Relaxed surfaces of ZrCa2S4 (Pbam)

Miller indices refer to the conventional cell with roughly a = 7.1 Å, b = 12.0 Å, c = 3.8 Å. A slab's termination, or an adsorbate's site, needn't be the most stable one. Unless it was free, the lattice is the bulk crystal's, which may come from another functional.

A (111) slab (16 Ca, 32 S and 8 Zr atoms), relaxed in r2SCAN+rVV10:
56
Lattice="7.9851 0 0 1.8828 12.1555 0 0 0 26.908" pbc="T T F"
S 2.264 3.187 7.43
S 5.595 4.942 7.8
Ca 3.348 9.547 7.956
S 2.41 12.022 7.992
S 8.692 8.923 8.133
Ca 7.632 3.084 8.268
S 5.409 1.378 8.741
Zr 3.357 4.843 8.786
Ca 6.561 7.259 8.89
Zr 8.244 11.272 8.941
S 5.701 10.39 9.233
Ca 2.725 1.091 9.288
S 3.781 7.313 9.455
S 8.787 5.49 9.648
S 0.459 2.063 10.748
Ca 1.505 8.129 10.843
S 3.612 3.855 11.016
S 8.558 10.928 11.329
Ca 5.764 2.048 11.473
S 6.832 7.846 11.571
Zr 1.063 4.253 11.821
Zr 5.986 10.23 11.806
S 3.492 0.494 12.018
Ca 4.575 6.381 12.136
S 3.701 9.46 12.533
Ca 0.838 0.141 12.723
S 6.746 4.488 12.847
S 1.936 6.364 12.944
S 6.504 1.065 13.964
S 1.693 2.941 14.061
Ca 7.602 7.289 14.185
S 6.621 10.125 14.375
Ca 3.865 1.049 14.772
S 4.947 6.935 14.89
Zr 7.377 3.176 15.087
Zr 4.336 9.355 15.102
S 3.49 11.739 15.337
Ca 2.676 5.381 15.435
S 1.764 8.657 15.579
S 4.828 3.575 15.892
Ca 8.817 11.456 16.065
S 7.98 5.366 16.16
S 7.638 1.94 17.26
S 4.658 0.116 17.453
Ca 5.714 6.338 17.62
S 4.621 9.195 17.675
Ca 1.878 0.171 18.018
Zr 2.078 8.313 17.966
Zr 5.083 2.586 18.122
S 3.03 6.051 18.167
Ca 0.807 4.345 18.64
S 9.615 10.661 18.775
S 7.912 7.563 18.916
Ca 6.974 10.038 18.952
S 2.844 2.487 19.108
S 6.175 4.242 19.478

A (101) slab (16 Ca, 32 S and 8 Zr atoms), relaxed in r2SCAN+rVV10:
56
Lattice="7.9851 0 0 0 11.6733 0 0 0 28.6572" pbc="T T F"
S 0.588 0.589 7.705
S 5.293 2.211 7.867
Ca 1.45 9.857 8.261
S 6.788 9.348 8.614
Zr 6.359 0.2 8.69
Ca 2.705 2.121 8.671
S 3.645 5.39 9.334
S 3.807 11.001 9.29
S 0.494 3.589 9.62
Ca 4.685 7.95 9.801
Ca 5.774 3.762 10.199
S 1.908 8.167 10.364
Zr 1.482 5.658 10.459
S 6.92 6.433 11.004
S 6.655 0.497 11.107
S 3.511 2.329 11.328
Ca 7.603 9.373 11.429
Zr 4.114 11.596 11.742
Ca 0.821 2.133 12.039
S 4.964 9.237 12.223
S 1.82 11.055 12.673
S 1.754 5.307 12.846
S 6.547 3.474 12.985
Ca 2.68 8.071 13.189
Zr 7.15 5.871 13.479
Ca 3.899 3.629 13.769
S 0.031 8.208 13.947
S 4.743 0.534 14.256
S 4.865 6.371 14.401
S 1.591 2.371 14.711
Ca 5.709 9.466 14.888
Zr 2.458 0.035 15.178
Ca 6.928 2.234 15.468
S 3.061 9.31 15.673
S 7.854 11.143 15.811
S 7.788 5.218 15.984
S 4.644 3.4 16.434
Ca 0.801 7.969 16.618
Zr 5.493 5.76 16.916
Ca 2.004 3.537 17.228
S 6.096 8.166 17.329
S 2.953 6.334 17.551
S 2.688 0.597 17.653
Zr 0.141 11.495 18.198
S 7.7 2.331 18.293
Ca 3.833 9.599 18.458
Ca 4.923 2.114 18.856
S 1.128 9.426 19.037
S 5.963 11.226 19.323
S 5.8 5.165 19.367
S 2.819 3.511 20.043
Zr 3.248 6.037 19.967
Ca 6.903 7.958 19.986
Ca 0.173 4.02 20.397
S 4.315 8.047 20.79
S 1.034 6.426 20.952
